Relaxed structures: Hf3Cu6Ga5

One point defect at a time was put into Hf3Cu6Ga5: Ga vacancy (5-fold site); Hf vacancy (12-fold site). The perfect cell has 28 atoms. Its lattice was held, and the atoms relaxed.

Hf3Cu6Ga5 (C2/m), relaxed in r2SCAN:
{"group": "C2/m", "cell": {"a": 12.342, "b": 8.756, "c": 4.044, "beta": 109.13}, "sites": [["Cu", "4h", 0, 0.3249, 0.5], ["Cu", "8j", 0.1347, 0.28, 0.1345], ["Ga", "2b", 0, 0.5, 0], ["Ga", "8j", 0.158, 0.1415, 0.6577], ["Hf", "2a", 0, 0, 0], ["Hf", "4i", 0.2027, 0.5, 0.703]]}

Hf3Cu6Ga5 (C2/m), relaxed in PBEsol:
{"group": "C2/m", "cell": {"a": 12.284, "b": 8.698, "c": 4.035, "beta": 109.17}, "sites": [["Cu", "4h", 0, 0.3251, 0.5], ["Cu", "8j", 0.1343, 0.2802, 0.1341], ["Ga", "2b", 0, 0.5, 0], ["Ga", "8j", 0.1583, 0.1414, 0.6581], ["Hf", "2a", 0, 0, 0], ["Hf", "4i", 0.203, 0.5, 0.7031]]}

A neutral Ga vacancy (5-fold site) in Hf3Cu6Ga5 (C2/m), 28-atom cell, relaxed in r2SCAN:
27
Lattice="-2.0222 4.3781 5.8301 -2.0222 -4.3781 5.8301 8.0889 0 0" pbc="T T T"
Hf 0.03 0.004 0.052
Ga 2.06 1.247 1.781
Ga 2.032 -1.261 1.885
Ga 6.064 -1.184 1.861
Ga 6.04 1.29 1.891
Hf 0.022 0.042 3.464
Hf 4.028 0.046 3.482
Cu 2.113 1.99 4.146
Cu 5.999 -1.967 4.209
Cu 5.923 2.056 4.241
Cu 2.098 -1.982 4.306
Cu 4.088 -1.581 5.794
Cu -0.034 -1.423 5.801
Ga 6.001 0.04 5.789
Ga 2.089 0.077 5.802
Cu 4 1.757 5.751
Hf 2.029 4.158 5.838
Cu 0.011 1.52 5.857
Cu 2.026 -1.94 7.188
Cu -2.015 -1.929 7.398
Cu -2.046 1.94 7.394
Cu 2.043 1.823 7.613
Hf -0.055 -0.01 8.217
Hf 4.11 -0.004 8.188
Ga -2.009 1.273 9.847
Ga -2.05 -1.249 9.85
Ga 2.024 0.883 9.953

A neutral Ga vacancy (5-fold site) in Hf3Cu6Ga5 (C2/m), 28-atom cell, relaxed in PBEsol:
27
Lattice="-2.0174 4.3491 5.8013 -2.0174 -4.3491 5.8013 8.0695 0 0" pbc="T T T"
Ga 2.026 -1.247 1.914
Ga 6.041 -1.246 1.923
Hf 4.029 0.047 3.413
Hf 0.016 0.092 3.383
Cu 2.231 2.009 3.908
Cu 5.791 2.078 3.915
Ga 0.023 -3.152 4.249
Cu 5.985 -1.979 4.301
Cu 2.09 -1.947 4.288
Ga 5.996 0.169 5.718
Cu 4.025 1.753 5.693
Cu 4.021 -1.34 5.78
Cu 0.018 -1.211 5.774
Ga 2.079 0.156 5.78
Cu 0.012 1.558 5.822
Hf 1.998 3.893 5.803
Hf -1.982 4.032 5.83
Cu -2.02 -1.941 7.231
Ga 0.056 -3.137 7.324
Ga 3.999 -3.171 7.357
Cu 2.038 -1.812 7.575
Cu -2.02 1.879 7.568
Cu 2.011 1.776 7.736
Hf -0.08 0.035 8.2
Hf 4.109 0.069 8.205
Ga -2.038 -1.317 9.695
Ga 1.999 0.836 10.082

A neutral Hf vacancy (12-fold site) in Hf3Cu6Ga5 (C2/m), 28-atom cell, relaxed in r2SCAN:
{"group": "C2/m", "cell": {"a": 12.342, "b": 8.756, "c": 8.089, "beta": 109.13}, "sites": [["Cu", "8j", 0.0003, 0.329, 0.2539], ["Cu", "8j", 0.1337, 0.2858, 0.0679], ["Cu", "8j", 0.1343, 0.2753, 0.568], ["Ga", "2b", 0, 0.5, 0], ["Ga", "2d", 0, 0.5, 0.5], ["Ga", "8j", 0.1546, 0.1411, 0.8334], ["Ga", "8j", 0.1581, 0.1428, 0.3255], ["Hf", "2c", 0, 0, 0.5], ["Hf", "4i", 0.2017, 0.5, 0.848], ["Hf", "4i", 0.2045, 0.5, 0.3553]]}

A neutral Hf vacancy (12-fold site) in Hf3Cu6Ga5 (C2/m), 28-atom cell, relaxed in PBEsol:
{"group": "C2/m", "cell": {"a": 12.284, "b": 8.698, "c": 8.069, "beta": 109.17}, "sites": [["Cu", "8j", 0.0004, 0.3305, 0.254], ["Cu", "8j", 0.1338, 0.2862, 0.0679], ["Cu", "8j", 0.1344, 0.2757, 0.568], ["Ga", "2b", 0, 0.5, 0], ["Ga", "2d", 0, 0.5, 0.5], ["Ga", "8j", 0.1543, 0.1413, 0.8333], ["Ga", "8j", 0.1575, 0.1427, 0.325], ["Hf", "2c", 0, 0, 0.5], ["Hf", "4i", 0.2021, 0.5, 0.8483], ["Hf", "4i", 0.2053, 0.5, 0.3555]]}
